Relaxed surfaces of CsRbSiTe3 (P2/m)

Miller indices refer to the conventional cell with roughly a = 14.6 Å, b = 7.7 Å, c = 10.7 Å, beta = 122.8°. A slab's termination, or an adsorbate's site, needn't be the most stable one. Unless it was free, the lattice is the bulk crystal's, which may come from another functional.

A (11-1) slab (8 Cs, 8 Rb, 8 Si and 24 Te atoms), relaxed in r2SCAN+rVV10 with the first 16 atoms held:
48
Lattice="12.594 0 0 -2.329 12.9291 0 0 0 27.1603" pbc="T T F"
Rb 5.684 2.734 11.841
Cs 10.799 9.145 11.88
Te 0 5.676 11.999
Te 5.132 12.158 12.023
Te 2.089 2.047 12.348
Te 7.089 8.498 12.358
Cs 10.962 1.446 12.792
Rb 3.528 7.929 12.779
Rb 9.066 5.758 14.382
Cs 1.632 12.241 14.368
Te 5.505 5.189 14.802
Te -2.089 11.64 14.812
Te 7.462 1.529 15.137
Te 0 8.011 15.161
Cs 1.794 4.542 15.28
Rb 6.91 10.953 15.319
Cs 1.558 7.543 8.335
Te 10.461 7.081 8.599
Te 5.422 0.676 8.69
Rb 8.948 1.118 8.665
Te 0.075 3.564 8.898
Te 5.199 10.017 8.866
Cs 1.793 0.097 9.116
Rb 6.957 6.615 9.307
Si 10.972 5.161 10.025
Si 3.538 11.611 10.039
Te 8.768 11.603 10.063
Te 3.706 5.205 10.197
Si 1.668 4.01 10.907
Te 8.955 4.033 10.923
Te 1.558 10.402 10.887
Si 6.749 10.459 10.888
Te 3.639 9.654 16.237
Si 5.845 3.229 16.272
Te 11.036 3.285 16.274
Si -1.668 9.677 16.253
Te 8.888 8.482 16.963
Te 3.826 2.084 17.097
Si 9.056 2.076 17.121
Si 1.622 8.526 17.136
Rb 5.637 7.072 17.854
Cs 0.536 0.661 18.044
Te 7.395 3.67 18.294
Te -0.075 10.123 18.263
Te 9.501 0.082 18.47
Rb 3.646 12.569 18.495
Te 2.133 6.606 18.561
Cs 11.036 6.144 18.826

A (110) slab (8 Cs, 8 Rb, 8 Si and 24 Te atoms), relaxed in r2SCAN+rVV10 with the first 24 atoms held:
48
Lattice="10.6582 0 0 2.752 14.4921 0 0 0 28.2455" pbc="T T F"
Te 10.2 4.212 11.514
Si 7.744 4.37 11.612
Te 6.259 11.571 11.585
Si 3.803 11.651 11.634
Rb 3.298 5.217 12.142
Cs 9.987 12.491 12.159
Te 6.705 2.166 12.481
Te 2.752 9.428 12.456
Te 6.745 6.277 12.804
Te 2.847 13.575 12.837
Rb 3.46 0.212 13.542
Cs 10.226 7.432 13.526
Rb 9.951 2.069 14.703
Cs 5.937 9.341 14.719
Te 2.657 3.198 15.409
Te 9.418 10.497 15.441
Te 6.705 0.115 15.764
Te 2.752 7.345 15.79
Cs 6.175 4.283 16.086
Rb 2.206 11.556 16.104
Si 1.701 5.123 16.611
Si 8.418 12.404 16.633
Te 9.903 5.202 16.661
Te 5.962 12.561 16.732
Cs 6.093 13.334 8.297
Rb 10.059 6.051 8.489
Te 6.711 0.09 8.864
Te 2.677 7.214 8.964
Te 6.709 4.234 9.264
Te 2.772 11.45 9.276
Cs 6.111 8.344 9.718
Rb 10.001 1.029 9.907
Si 5.693 1.965 10.07
Si 12.375 9.185 10.061
Te 9.912 9.306 10.079
Te 3.23 2.072 10.225
Te 10.181 0.209 18.02
Si 7.717 0.317 18.175
Te 6.25 7.468 18.166
Si 3.787 7.588 18.185
Rb 3.409 1.253 18.339
Cs 10.051 8.43 18.528
Te 2.732 5.324 18.969
Te 9.453 12.539 18.982
Te 2.827 9.56 19.282
Te 6.699 2.192 19.381
Rb 6.104 10.722 19.756
Cs 10.069 3.439 19.948

A (100) slab (8 Cs, 8 Rb, 8 Si and 24 Te atoms), relaxed in r2SCAN+rVV10 with the first 6 atoms held:
48
Lattice="7.6803 0 0 0 10.6582 0 0 0 40.9593" pbc="T T F"
Te 0 9.903 19.124
Cs 3.84 10.226 19.354
Te 1.875 2.752 20.48
Te 5.806 2.752 20.48
Cs 3.84 5.937 21.605
Te 0 6.259 21.835
Te 5.3 10.516 8.687
Cs 3.042 2.977 9.352
Te 6.905 3.603 9.61
Si 6.732 1.241 10.015
Cs 7.189 7.441 10.299
Te 3.345 6.578 10.536
Te 0.273 0.232 11.857
Rb 3.905 9.883 12.068
Si 3.576 5.712 12.821
Te 3.618 3.272 13.151
Rb 7.495 3.603 13.286
Te 5.584 6.855 14.02
Te 1.815 6.842 14.383
Rb 7.597 9.988 15.427
Te 3.784 10.26 15.609
Si 3.822 7.792 15.682
Te 0.007 2.671 16.768
Rb 3.835 3.264 16.77
Te 4.042 6.74 17.9
Cs 0.175 6.191 18.044
Si 0 1.702 19.031
Si 0 3.802 21.928
Cs 7.505 9.971 22.916
Te 3.638 9.422 23.059
Rb 3.845 2.24 24.189
Te 7.673 2.833 24.191
Si 3.858 8.37 25.277
Te 3.897 5.902 25.351
Rb 0.084 6.174 25.533
Te 5.865 9.32 26.577
Te 2.097 9.308 26.939
Rb 0.185 1.901 27.673
Te 4.062 2.232 27.808
Si 4.104 10.45 28.139
Rb 3.776 6.279 28.891
Te 7.408 5.272 29.102
Te 4.336 9.584 30.423
Cs 0.491 8.721 30.66
Si 0.948 4.263 30.944
Te 0.775 1.901 31.349
Cs 4.639 2.527 31.607
Te 2.38 5.646 32.273

A (001) slab (8 Cs, 8 Rb, 8 Si and 24 Te atoms), relaxed in r2SCAN+rVV10:
48
Lattice="7.6803 0 0 0 14.6131 0 0 0 32.7094" pbc="T T F"
Te 0 5.063 8.002
Cs 3.84 4.759 8.309
Te 3.84 12.053 8.349
Rb 0 11.975 8.71
Te 3.84 1.38 9.661
Te 0 8.733 9.943
Si 0 6.288 10.118
Si 3.84 13.608 10.236
Cs 0 1.967 10.28
Rb 3.84 9.131 10.552
Te 1.888 5.506 11.72
Te 5.793 5.506 11.72
Te 1.944 13.114 11.941
Te 5.737 13.114 11.941
Rb 3.84 2.16 13.265
Si 0 4.979 13.415
Cs 0 9.84 13.566
Si 3.84 12.479 13.588
Te 0 2.578 13.944
Te 3.84 10.056 14.04
Cs 3.84 6.463 15
Rb 0 13.878 15.279
Te 0 6.484 15.359
Te 3.84 13.969 15.545
Te 3.84 3.33 17.164
Rb 0 3.422 17.43
Te 0 10.815 17.35
Cs 3.84 10.836 17.71
Te 3.84 7.243 18.669
Te 0 0.109 18.766
Si 3.84 4.82 19.122
Cs 0 7.459 19.143
Si 0 12.321 19.294
Rb 3.84 0.526 19.444
Te 1.944 4.185 20.768
Te 5.737 4.185 20.768
Te 1.888 11.793 20.989
Te 5.793 11.793 20.989
Rb 3.84 8.168 22.158
Cs 0 0.719 22.43
Si 3.84 3.691 22.474
Si 0 11.012 22.592
Te 0 8.567 22.767
Te 3.84 1.307 23.049
Rb 0 5.325 23.999
Te 3.84 5.246 24.36
Cs 3.84 12.54 24.4
Te 0 12.236 24.708

A (20-1) slab (8 Cs, 8 Rb, 8 Si and 24 Te atoms), relaxed in r2SCAN+rVV10:
48
Lattice="7.6803 0 0 0 18.1898 0 0 0 29.8296" pbc="T T F"
Te 3.84 6.63 8.454
Cs 0 7.026 8.476
Te 0 15.877 8.625
Rb 3.84 16.085 8.848
Cs 3.84 3.046 9.743
Rb 0 12.373 9.814
Te 3.84 12.475 9.828
Te 0 3.383 9.893
Si 3.84 7.343 10.804
Si 0 16.491 11.005
Te 1.938 9.05 11.285
Te 5.742 9.05 11.285
Te 1.885 -0.001 11.567
Te 5.795 -0.001 11.567
Si 3.84 10.77 11.598
Si 0 1.773 11.74
Te 3.84 5.602 12.556
Rb 0 5.933 12.644
Te 0 14.649 12.648
Cs 3.84 14.994 12.787
Te 0 2.675 14.034
Te 3.84 11.48 13.955
Cs 0 11.171 14.464
Rb 3.84 2.279 14.568
Rb 3.84 8.053 15.261
Cs 0 17.351 15.366
Te 0 7.657 15.795
Te 3.84 17.042 15.874
Cs 3.84 13.528 17.042
Rb 0 4.399 17.185
Te 0 13.873 17.182
Te 3.84 4.73 17.274
Si 0 8.559 18.089
Si 3.84 17.752 18.232
Te 1.885 10.333 18.263
Te 5.795 10.333 18.263
Te 1.938 1.282 18.545
Te 5.742 1.282 18.545
Si 0 12.031 18.825
Si 3.84 2.989 19.026
Te 0 6.949 19.936
Te 3.84 16.047 20.002
Rb 0 16.149 20.016
Cs 3.84 7.286 20.086
Rb 3.84 12.437 20.982
Te 0 12.645 21.205
Cs 0 3.306 21.354
Te 3.84 3.702 21.376

A (11-2) slab (12 Cs, 12 Rb, 12 Si and 36 Te atoms), relaxed in r2SCAN+rVV10 with the first 32 atoms held:
72
Lattice="14.7511 0 0 4.7651 15.8058 0 0 0 31.1492" pbc="T T F"
Te 2.701 3.274 12.537
Te 4.97 11.113 12.505
Rb 5.741 5.135 13.225
Cs 8.147 13.064 13.217
Cs 9.359 1.749 13.617
Rb 11.765 9.677 13.61
Te 12.536 3.699 14.33
Te 14.805 11.539 14.297
Te 5.363 0.748 14.505
Si 3.004 1.809 14.494
Te 7.73 8.67 14.521
Si 5.35 9.697 14.477
Te 1.317 0.069 14.922
Rb 15.605 5.671 14.918
Te 3.638 7.971 14.866
Cs 17.973 13.523 14.962
Te 7.425 3.875 16.227
Cs 10.285 6.227 16.187
Rb 12.653 14.08 16.231
Te 9.869 11.779 16.283
Te 3.379 3.197 16.645
Te 5.777 11.08 16.628
Si 5.738 2.135 16.655
Si 8.157 10.053 16.672
Te 10.957 0.245 16.82
Te 13.453 8.211 16.852
Cs 14.134 2.196 17.532
Rb 16.493 10.073 17.539
Cs 5.36 6.686 17.932
Rb 7.766 14.615 17.925
Te 6.041 0.67 18.612
Te 8.537 8.637 18.644
Te 8.915 6.205 8.163
Te 11.033 14.196 8.4
Cs 12.039 8.081 9.027
Rb 9.309 0.112 9.299
Te 11.78 3.88 10.122
Si 9.375 4.863 10.128
Te 14.086 11.787 10.068
Si 11.657 12.718 10.226
Cs 7.28 8.664 10.517
Te 7.622 3.198 10.629
Rb 5.038 0.94 10.7
Te 10.061 10.911 10.705
Cs 14.208 1.441 11.856
Te 16.257 14.713 11.911
Rb 16.509 9.421 12.029
Te 13.891 6.922 12.061
Si 12.193 5.152 12.343
Te 9.83 6.207 12.324
Si 14.529 13.001 12.308
Te 12.18 14.076 12.396
Te 16.078 5.674 18.753
Si 13.729 6.749 18.841
Te 18.428 13.543 18.825
Si 16.065 14.598 18.806
Rb 11.749 10.329 19.12
Te 14.368 12.828 19.088
Te 12.001 5.037 19.238
Cs 9.285 2.503 19.294
Rb 3.703 3.004 20.449
Te 3.446 8.839 20.444
Te 1.12 0.746 20.52
Cs 6.227 11.086 20.632
Si 16.601 7.032 20.923
Te 11.713 0.064 21.027
Si 18.883 14.887 21.021
Te 14.172 7.963 21.081
Rb 14.184 3.832 21.85
Cs 16.219 11.669 22.122
Te 2.474 5.554 22.749
Te 4.591 13.545 22.986

A (021) slab (12 Cs, 12 Rb, 12 Si and 36 Te atoms), relaxed in r2SCAN+rVV10 with the first 36 atoms held:
72
Lattice="14.6131 0 0 -3.0802 19.5031 0 0 0 27.9103" pbc="T T F"
Cs 4.99 9.754 11.72
Rb 3.391 19.474 11.734
Te 12.21 9.466 11.843
Te 10.775 19.142 11.876
Te 0 3.763 12.148
Te 7.307 3.787 12.204
Te -1.54 13.526 12.176
Te 5.766 13.55 12.232
Te 8.17 7.846 12.537
Te 6.524 17.674 12.505
Rb -0.705 17.342 12.647
Cs 0.776 7.558 12.661
Te 2.691 16.211 13.131
Te 4.253 6.386 13.163
Si 6.685 6.04 13.311
Rb 11.174 5.974 13.34
Cs 9.67 15.721 13.341
Si 5.116 15.822 13.298
Si 7.929 3.033 14.599
Rb 3.439 3.1 14.571
Si 6.417 12.755 14.612
Cs 1.863 12.855 14.569
Te 10.36 2.688 14.747
Te 8.842 12.366 14.779
Cs 13.837 1.515 15.25
Rb 12.238 11.235 15.263
Te 6.443 1.227 15.373
Te 5.009 10.903 15.405
Te 7.307 5.287 15.706
Te 5.766 15.027 15.678
Te -1.54 15.05 15.734
Te 0 5.311 15.762
Te 0.758 9.434 16.035
Te -0.677 19.11 16.067
Rb 8.142 9.103 16.177
Cs 6.543 18.822 16.19
Cs 10.736 18.02 8.285
Rb 12.581 8.327 8.472
Te 0.126 2.299 8.703
Te -1.417 12.09 8.67
Te 0.872 6.389 8.95
Te -0.808 16.193 9.084
Te 11.61 5.088 9.635
Te 9.956 14.628 9.587
Si -0.601 4.584 9.735
Si -2.232 14.305 9.762
Cs 3.772 4.353 9.906
Rb 1.875 14.154 10.114
Si -0.901 11.279 11.049
Si 0.681 1.501 11.086
Cs 10.913 1.777 11.117
Te 1.521 10.848 11.25
Rb 9.398 11.55 11.288
Te 3.096 1.095 11.433
Te 11.517 7.978 16.477
Rb 2.135 17.026 16.622
Te 10.012 17.728 16.66
Cs 3.7 7.296 16.793
Si -0.681 7.572 16.824
Si -2.179 17.298 16.861
Rb 9.658 14.422 17.796
Cs 10.841 4.72 18.005
Si -0.848 14.271 18.149
Si 0.601 4.489 18.176
Te 3.003 3.985 18.275
Te 1.577 13.949 18.324
Te 12.341 12.383 18.826
Te 13.741 2.685 18.96
Te -0.126 6.775 19.208
Te -1.663 16.486 19.24
Rb 2.032 0.746 19.438
Cs 0.797 10.556 19.625

A (22-1) slab (16 Cs, 16 Rb, 16 Si and 48 Te atoms), relaxed in r2SCAN+rVV10 with the first 36 atoms held:
96
Lattice="16.5085 0 0 -2.7265 17.9843 0 0 0 30.4144" pbc="T T F"
Te 12.592 4.099 12.826
Te 4.244 4.185 12.868
Rb 2.949 12.814 12.861
Cs 11.151 12.782 12.891
Si 1.422 16.839 13.344
Si 9.651 16.873 13.355
Si 2.998 2.229 13.682
Si 11.277 2.195 13.671
Cs 9.777 6.286 14.135
Rb 1.471 6.253 14.165
Te 0.176 14.883 14.158
Te 8.337 14.969 14.2
Te 0.85 2.741 14.773
Te 9.124 2.66 14.769
Cs -0.802 11.214 14.967
Rb 7.42 11.22 14.983
Te 4.445 0.674 15.167
Te 12.713 0.676 15.194
Te 3.11 9.67 15.221
Te 11.379 9.672 15.247
Rb 5.677 17.111 15.431
Cs 13.9 17.117 15.447
Te 14.973 7.606 15.642
Te 6.7 7.686 15.645
Rb 14.353 4.093 16.249
Te 4.761 13.362 16.214
Cs 6.047 4.061 16.28
Te 12.921 13.448 16.257
Si 12.826 8.118 16.733
Si 4.547 8.151 16.743
Si 3.446 11.458 17.06
Si 11.675 11.492 17.07
Te 11.58 6.162 17.546
Cs 1.946 15.549 17.523
Te 3.232 6.248 17.589
Rb 10.148 15.516 17.553
Cs 12.014 10.591 8.324
Te -0.635 8.932 8.519
Te 7.685 9.067 8.484
Te 3.087 7.056 8.711
Rb 3.848 10.497 8.652
Te 11.387 7.044 8.887
Te 9.268 12.867 9.45
Cs 2.772 3.56 9.458
Te 1.142 12.687 9.489
Rb 10.952 3.698 9.689
Si 0.962 7.427 9.885
Si 9.198 7.509 9.907
Si -0.166 10.757 10.258
Si 8.06 10.889 10.258
Te 8.004 5.496 10.718
Te -0.172 5.429 10.822
Cs -1.508 14.965 10.767
Rb 6.765 14.952 10.963
Te 14.22 11.358 11.403
Te 5.975 11.484 11.487
Te 2.719 0.438 11.818
Te 10.951 0.439 11.796
Cs 7.004 1.955 11.76
Rb 13.736 7.755 11.81
Te 1.274 9.212 11.765
Te 9.478 9.325 11.76
Rb 15.293 1.943 11.948
Cs 5.298 7.803 11.903
Te 11.783 16.4 12.22
Te 3.6 16.321 12.319
Te 9.498 12.01 18.096
Te 1.314 11.931 18.194
Cs 10.526 2.543 18.511
Rb 0.531 8.403 18.466
Te 14.55 1.134 18.649
Rb 2.088 2.592 18.604
Te 4.873 9.907 18.619
Te 13.104 9.908 18.596
Te 6.346 1.021 18.655
Cs 8.82 8.392 18.654
Te 7.122 16.847 18.927
Te -1.123 16.973 19.011
Rb 6.332 13.379 19.451
Te -0.512 4.918 19.592
Cs -1.904 13.366 19.647
Te 7.82 4.851 19.697
Si 5.037 17.441 20.156
Si 13.264 17.574 20.157
Si 6.626 2.837 20.508
Si 14.862 2.92 20.529
Rb 4.872 6.649 20.726
Te 11.955 15.643 20.925
Cs 13.052 6.786 20.957
Te 3.83 15.463 20.964
Te 4.437 3.302 21.527
Te 12.737 3.291 21.704
Rb 9.249 17.834 21.763
Te 8.139 1.279 21.93
Te -0.049 1.414 21.895
Cs 1.083 17.74 22.09

A (12-1) slab (12 Cs, 12 Rb, 12 Si and 36 Te atoms), relaxed in r2SCAN+rVV10 with the first 30 atoms held:
72
Lattice="12.594 0 0 -4.658 22.1739 0 0 0 28.9314" pbc="T T F"
Cs -0.697 18.711 12.209
Te 8.176 18.01 12.468
Cs 10.799 6.675 12.56
Te 7.089 5.92 12.839
Rb 4.581 17.209 12.764
Rb 3.528 5.256 13.084
Si 8.621 15.743 13.305
Te 1.32 15.753 13.302
Te 5.132 9.528 13.537
Te 2.803 20.626 13.566
Si -0.685 14.412 13.797
Te 6.616 14.402 13.8
Rb 9.066 2.724 14.018
Te 5.505 2.061 14.263
Rb 3.355 12.945 14.338
Cs 1.794 1.306 14.542
Te -0.24 12.144 14.634
Cs 8.633 11.444 14.893
Si 1.202 21.948 15.108
Te 6.38 21.999 15.089
Te -2.329 15.727 15.31
Te 0 4.671 15.395
Te -0.773 20.572 15.616
Si 4.405 20.623 15.597
Cs 1.632 8.954 15.812
Te 10.505 8.253 16.071
Cs 8.47 19.092 16.162
Rb 6.91 7.452 16.366
Te 4.76 18.337 16.441
Rb 1.199 17.673 16.686
Te 0.294 2.063 8.174
Cs 1.792 6.221 8.619
Te 10.746 5.647 8.824
Rb 7.245 5.067 9.324
Si 11.255 3.398 9.656
Te 3.981 3.51 9.751
Te 5.233 8.407 9.901
Si 1.977 2.107 10.118
Te 9.214 2.146 10.31
Te 3.091 11.876 10.755
Rb 6.613 12.199 10.794
Rb 5.978 0.837 10.907
Cs -0.526 11.152 10.963
Te -2.13 22.021 10.966
Cs 6.823 21.509 11.168
Te 8.787 9.533 11.522
Si 3.547 9.577 11.475
Te 0.321 3.367 11.671
Te -2.32 14.508 11.778
Te 1.577 8.164 11.932
Si 6.755 8.216 11.984
Te 3.633 5.939 16.866
Si 10.933 5.971 16.907
Te 4.845 10.936 17.175
Te 2.778 21.87 17.151
Te 8.895 4.63 17.28
Si 1.624 4.606 17.428
Rb 6.245 14.691 17.594
Rb 5.639 3.053 17.73
Te 2.74 14.441 17.775
Cs -0.83 13.58 18.133
Te 2.138 2.362 18.26
Cs 11.047 1.871 18.383
Te 8.512 12.149 18.719
Si 3.215 12.211 18.749
Te -0.065 5.831 18.963
Si 6.449 10.887 19.23
Te 1.246 10.806 19.26
Cs 10.512 9.112 19.787
Rb 3.355 8.032 19.876
Te 6.841 8.578 19.963
Te 4.882 12.302 20.688

A (010) slab (8 Cs, 8 Rb, 8 Si and 24 Te atoms), relaxed in r2SCAN+rVV10 with the first 22 atoms held:
48
Lattice="10.6582 0 0 2.752 12.2896 0 0 0 31.6797" pbc="T T F"
Cs 3.185 1.126 13.905
Te 6.666 2.488 13.905
Rb 10.112 3.738 13.905
Si 5.666 4.737 13.905
Te 3.21 4.923 13.905
Te 10.2 7.367 13.905
Si 7.744 7.553 13.905
Rb 3.298 8.552 13.905
Te 6.745 9.801 13.905
Cs 10.226 11.164 13.905
Te 6.705 6.145 15.809
Te 0 0 15.87
Si 1.051 1.449 17.745
Te 3.507 1.355 17.745
Cs 7.235 2.439 17.745
Te 10.753 3.718 17.745
Rb 3.46 5.05 17.745
Rb 9.951 7.24 17.745
Te 2.657 8.571 17.745
Cs 6.175 9.85 17.745
Si 12.359 10.84 17.745
Te 9.903 10.934 17.745
Te 0 0 8.196
Si 1.005 1.48 10.041
Cs 7.296 2.174 10.047
Cs 6.114 10.115 10.047
Si 12.405 10.81 10.041
Te 3.473 1.502 10.051
Te 9.937 10.787 10.051
Te 10.674 3.741 10.194
Te 2.737 8.548 10.194
Rb 3.35 5.064 10.302
Rb 10.061 7.226 10.302
Te 0 0 11.933
Te 6.705 6.145 11.974
Te 0 0 19.644
Te 6.705 6.145 19.684
Rb 9.929 4.001 21.392
Rb 3.481 8.289 21.392
Cs 3.22 1.104 21.548
Te 3.209 4.793 21.469
Te 10.201 7.497 21.469
Cs 10.19 11.186 21.548
Te 6.677 2.452 21.592
Si 5.678 4.711 21.601
Si 7.733 7.578 21.601
Te 6.733 9.837 21.592
Te 6.705 6.145 23.457

A (31-2) slab (12 Cs, 12 Rb, 12 Si and 36 Te atoms), relaxed in r2SCAN+rVV10 with the first 36 atoms held:
72
Lattice="14.7511 0 0 6.0092 17.7041 0 0 0 31.3521" pbc="T T F"
Te 13.36 3.077 12.779
Te 8.974 11.908 12.764
Te 9.315 2.821 13.533
Te 4.882 11.727 13.523
Te 9.781 7.896 13.715
Te 14.697 9.738 13.73
Te 4.204 0.932 13.785
Te 20.048 16.794 13.77
Te 4.67 6.007 13.967
Te 15.112 14.804 13.977
Te 15.376 5.751 14.721
Te 11.02 14.624 14.736
Rb 10.999 0.174 15.431
Cs 6.604 9.025 15.458
Cs 11.529 10.829 15.517
Rb 1.135 1.945 15.576
Si 15 8.156 15.594
Si 10.593 17.028 15.605
Si 13.4 14.81 15.747
Cs 6.455 3.305 15.835
Si 2.983 5.978 15.758
Rb 16.849 12.189 15.777
Cs 11.38 5.109 15.894
Rb 6.985 13.96 15.921
Te 17.359 8.383 16.631
Te 12.972 17.214 16.616
Te 13.314 8.127 17.385
Te 8.881 17.034 17.375
Te 3.286 4.396 17.622
Te 8.202 6.238 17.637
Te 13.78 13.202 17.567
Te 18.696 15.044 17.583
Te 13.102 2.407 17.829
Te 8.669 11.313 17.819
Te 9.01 2.226 18.588
Te 4.623 11.057 18.573
Cs 8.779 11.462 8.27
Rb 13.324 2.772 8.633
Te 10.669 4.542 9.999
Te 6.151 13.333 9.964
Te 11.145 9.462 10.122
Te 0.808 0.654 10.167
Te 11.425 0.473 10.785
Te 6.995 9.309 10.864
Cs 7.56 5.609 11.698
Si 11.017 2.849 11.753
Si 6.602 11.707 11.753
Rb 18.052 14.536 11.847
Si 13.809 0.663 11.873
Si 9.43 9.489 11.861
Rb 12.831 6.939 12.008
Cs 8.466 15.681 12.018
Cs 13.423 17.538 12.252
Rb 3.122 8.774 12.495
Rb 14.861 5.36 18.857
Cs 10.57 14.3 19.1
Rb 5.153 7.195 19.344
Cs 15.527 16.158 19.334
Si 8.553 4.645 19.491
Si 18.926 13.471 19.479
Rb 5.941 17.302 19.505
Si 11.381 2.427 19.599
Si 6.967 11.285 19.6
Cs 10.424 8.525 19.654
Te 10.989 4.825 20.488
Te 6.559 13.661 20.567
Te 6.839 4.672 21.23
Te 17.176 13.48 21.185
Te 11.833 0.801 21.388
Te 7.315 9.592 21.353
Rb 4.66 11.362 22.719
Cs 9.205 2.672 23.082

A (31-2) slab (20 Cs, 20 Rb, 20 Si and 60 Te atoms), relaxed in r2SCAN+rVV10 with the first 36 atoms held:
120
Lattice="14.7511 0 0 6.0092 17.7041 0 0 0 39.0564" pbc="T T F"
Te 17.359 8.383 16.631
Te 12.972 17.214 16.616
Te 13.314 8.127 17.385
Te 8.881 17.034 17.375
Te 3.286 4.396 17.622
Te 8.202 6.238 17.637
Te 13.78 13.202 17.567
Te 18.696 15.044 17.583
Te 13.102 2.407 17.829
Te 8.669 11.313 17.819
Te 9.01 2.226 18.588
Te 4.623 11.057 18.573
Rb 14.998 5.481 19.283
Cs 10.603 14.331 19.31
Rb 5.133 7.251 19.428
Si 18.999 13.463 19.446
Cs 15.528 16.135 19.369
Si 8.582 4.631 19.457
Si 11.39 2.412 19.599
Si 6.982 11.284 19.61
Rb 6.097 17.496 19.629
Cs 10.453 8.612 19.687
Cs 15.379 10.415 19.746
Rb 4.975 1.562 19.773
Te 10.962 4.817 20.468
Te 6.607 13.689 20.483
Te 6.87 4.636 21.227
Te 17.312 13.434 21.238
Te 11.77 0.804 21.419
Te 1.935 2.647 21.435
Te 7.285 9.702 21.474
Te 12.201 11.544 21.489
Te 17.101 7.713 21.682
Te 12.668 16.619 21.671
Te 13.009 7.532 22.44
Te 8.622 16.364 22.425
Cs 8.587 11.396 8.29
Rb 13.311 2.669 8.663
Te 10.528 8.699 9.734
Te 10.573 4.393 9.93
Te 5.919 13.259 9.934
Te 0.776 0.507 10.186
Te 11.405 0.351 10.829
Te 6.618 9.242 10.925
Cs 7.525 5.558 11.591
Si 10.952 2.751 11.716
Si 9.144 9.238 11.672
Si 6.504 11.695 11.735
Si 13.79 0.612 11.903
Rb 12.689 6.915 11.959
Rb 18.114 14.598 12.014
Cs 8.312 15.543 12.106
Te 9.04 11.765 12.266
Cs 13.404 17.457 12.255
Te 13.335 3.07 12.624
Rb 3.236 8.926 12.736
Te 9.266 2.765 13.523
Te 9.613 7.903 13.697
Te 14.654 9.73 13.743
Te 4.158 0.88 13.755
Te 5.111 11.952 13.767
Te 20.072 16.922 13.931
Te 4.698 5.941 13.971
Te 15.251 14.883 14.092
Te 15.396 5.767 14.67
Te 11.081 14.634 14.665
Cs 11.487 10.863 15.383
Rb 1.193 2.051 15.483
Rb 10.986 0.239 15.559
Si 14.993 8.134 15.589
Cs 6.557 8.985 15.589
Si 10.59 17.008 15.587
Si 2.995 5.96 15.738
Rb 16.835 12.185 15.841
Si 13.438 14.819 15.752
Cs 6.429 3.27 15.857
Cs 11.367 5.101 15.855
Rb 7.068 14.076 16.086
Rb 4.162 10.67 22.97
Cs 8.605 1.941 23.202
Cs 13.543 3.772 23.199
Rb 9.146 12.562 23.215
Si 2.226 1.083 23.318
Si 12.543 9.927 23.305
Rb 8.986 6.804 23.498
Si 15.391 7.739 23.469
Cs 19.424 15.762 23.467
Si 10.988 16.613 23.468
Rb 4.028 4.992 23.574
Cs 14.494 13.884 23.674
Te 4.576 1.275 24.386
Te 14.9 10.112 24.391
Te 10.73 9.863 24.964
Te 0.523 1.102 25.086
Te 5.909 7.825 25.126
Te 15.814 6.163 25.301
Te 6.119 12.795 25.289
Te 11.327 15.017 25.313
Te 16.369 16.844 25.359
Te 10.706 4.277 25.533
Rb 7.995 15.821 26.32
Te 6.637 3.972 26.433
Cs 12.577 7.29 26.802
Te 16.942 12.982 26.79
Cs 17.669 9.204 26.95
Rb 7.867 10.148 27.042
Rb 7.283 0.128 27.097
Si 6.182 6.431 27.154
Si 9.02 4.291 27.34
Si 4.726 13.052 27.321
Si 16.837 15.509 27.384
Cs 12.447 1.484 27.465
Te 19.363 15.505 28.131
Te 8.567 6.692 28.227
Te 4.445 6.536 28.871
Te 9.399 2.65 29.127
Te 5.311 11.488 29.122
Te 15.453 16.048 29.322
Rb 6.661 4.373 30.393
Cs 17.394 13.351 30.766

A (120) slab (12 Cs, 12 Rb, 12 Si and 36 Te atoms), relaxed in r2SCAN+rVV10 with the first 32 atoms held:
72
Lattice="10.6582 0 0 5.504 25.7513 0 0 0 29.1507" pbc="T T F"
Te 12.952 17.617 12.176
Si 10.496 17.794 12.232
Te 2.657 5.89 12.536
Rb 6.05 18.748 12.53
Cs 6.175 7.111 12.917
Te 9.497 19.94 12.903
Te 9.903 8.146 13.24
Si 12.359 8.056 13.212
Cs 12.978 21.241 13.309
Te 9.457 15.882 13.63
Te 6.705 2.997 13.659
Te 6.259 10.733 14.049
Cs 8.689 23.39 13.98
Si 3.803 10.823 14.077
Cs 9.987 11.768 14.372
Te 12.17 24.69 14.387
Rb 10.112 0.132 14.759
Te 2.847 12.989 14.754
Si 5.666 1.085 15.057
Te 3.21 1.263 15.113
Rb 6.212 14.26 15.151
Te 2.752 8.881 15.434
Te 5.504 21.729 15.521
Te 10.2 3.596 15.842
Rb 12.703 16.35 15.804
Si 7.744 3.773 15.897
Rb 3.298 4.727 16.195
Te 5.409 17.621 16.201
Te 6.745 5.919 16.568
Cs 8.927 18.842 16.583
Si 4.453 19.787 16.878
Te 12.655 19.876 16.906
Te 5.453 24.043 8.198
Rb 12.995 18.473 8.73
Te 5.57 19.851 8.998
Cs 8.924 21.358 9.306
Te 12.711 21.942 9.491
Si 15.188 22.016 9.511
Te 9.485 17.036 9.995
Cs 6.039 11.671 10.393
Si 6.469 24.905 10.386
Te 8.944 24.916 10.405
Cs 12.832 25.439 10.559
Te 9.422 12.924 10.676
Te 10.639 1.293 11.191
Rb 12.656 14.179 11.44
Si 8.441 15.078 11.352
Te 5.974 15.228 11.474
Rb 3.31 2.448 11.713
Te 5.463 22.965 11.772
Te 2.745 10.017 11.869
Rb 10.008 4.557 12.386
Cs 10.183 7.272 16.911
Te 6.684 1.857 17.285
Te 9.528 14.745 17.355
Cs 6.001 9.45 17.618
Te 8.993 22.428 17.81
Si 6.524 22.565 17.782
Cs 12.851 23.433 17.883
Te 9.479 10.65 18.068
Te 5.59 24.78 18.319
Rb 3.367 0.169 18.517
Rb 12.599 12.475 18.461
Te 6.04 12.963 18.697
Si 8.511 12.829 18.77
Te 5.427 20.617 19.12
Te 12.886 15.825 19.526
Si 10.41 15.675 19.644
Rb 5.966 16.408 19.64
Te 9.237 17.728 20.291
Cs 12.506 19.346 20.61
Te 9.621 13.594 20.94
